Relaxed structures: Pnma MoO3(100) on F-43m AlP(110)

3 cells of MoO3(100) on 2 of AlP(110), with [001] along [1-10]; the film is strained by −1.0% and −1.2% in the plane and +1.7% along its normal. The learned potential PET-MAD placed the film on the substrate, for up to three pairs of terminations. DFT then relaxed up to 6 Å on each side of the interface, with the rest of the substrate held and the rest of the film rigid, and the same atoms of each slab alone.

The strained slab of Pnma MoO3(100) alone (18 Mo and 54 O atoms), relaxed in r2SCAN+rVV10:
72
Lattice="3.8633 0 0 0 10.9272 0 0 0 33.6" pbc="T T F"
O 3.063 0.039 6.787
O 3.063 3.682 6.787
O 3.063 7.324 6.787
Mo 2.919 0.04 8.445
Mo 2.919 3.682 8.445
Mo 2.919 7.324 8.445
O 1.181 0.041 8.683
O 1.181 3.683 8.683
O 1.181 7.326 8.683
O 3.208 1.862 9.005
O 3.208 5.504 9.005
O 3.208 9.146 9.005
O 3.177 0.04 10.856
O 3.177 3.682 10.856
O 3.177 7.325 10.856
O 1.339 1.861 11.171
O 1.339 5.503 11.171
O 1.339 9.146 11.171
Mo 3.47 1.861 11.411
Mo 3.47 5.503 11.411
Mo 3.47 9.146 11.411
O 3.324 1.861 13.074
O 3.324 5.504 13.074
O 3.324 9.146 13.074
O 1.392 0.038 13.7
O 1.392 3.68 13.7
O 1.392 7.322 13.7
Mo 1.533 0.059 15.368
Mo 1.533 3.701 15.368
Mo 1.533 7.344 15.368
O 3.265 0.101 15.607
O 3.265 3.744 15.607
O 3.265 7.386 15.607
O 1.239 1.897 15.921
O 1.239 5.539 15.921
O 1.239 9.181 15.921
O 1.273 0.071 17.764
O 1.273 3.713 17.764
O 1.273 7.356 17.764
O 3.111 1.874 18.086
O 3.111 5.516 18.086
O 3.111 9.158 18.086
Mo 0.979 1.9 18.321
Mo 0.979 5.543 18.321
Mo 0.979 9.185 18.321
O 1.116 1.912 19.988
O 1.116 5.554 19.988
O 1.116 9.197 19.988
O 3.046 0.091 20.629
O 3.046 3.733 20.629
O 3.046 7.376 20.629
Mo 2.908 0.089 22.295
Mo 2.908 3.732 22.295
Mo 2.908 7.374 22.295
O 1.177 0.088 22.543
O 1.177 3.731 22.543
O 1.177 7.373 22.543
O 3.197 1.909 22.846
O 3.197 5.552 22.846
O 3.197 9.194 22.846
O 3.161 0.088 24.7
O 3.161 3.731 24.7
O 3.161 7.373 24.7
O 1.319 1.91 25.031
O 1.319 5.552 25.031
O 1.319 9.195 25.031
Mo 3.446 1.906 25.267
Mo 3.446 5.549 25.267
Mo 3.446 9.191 25.267
O 3.298 1.908 26.925
O 3.298 5.551 26.925
O 3.298 9.193 26.925
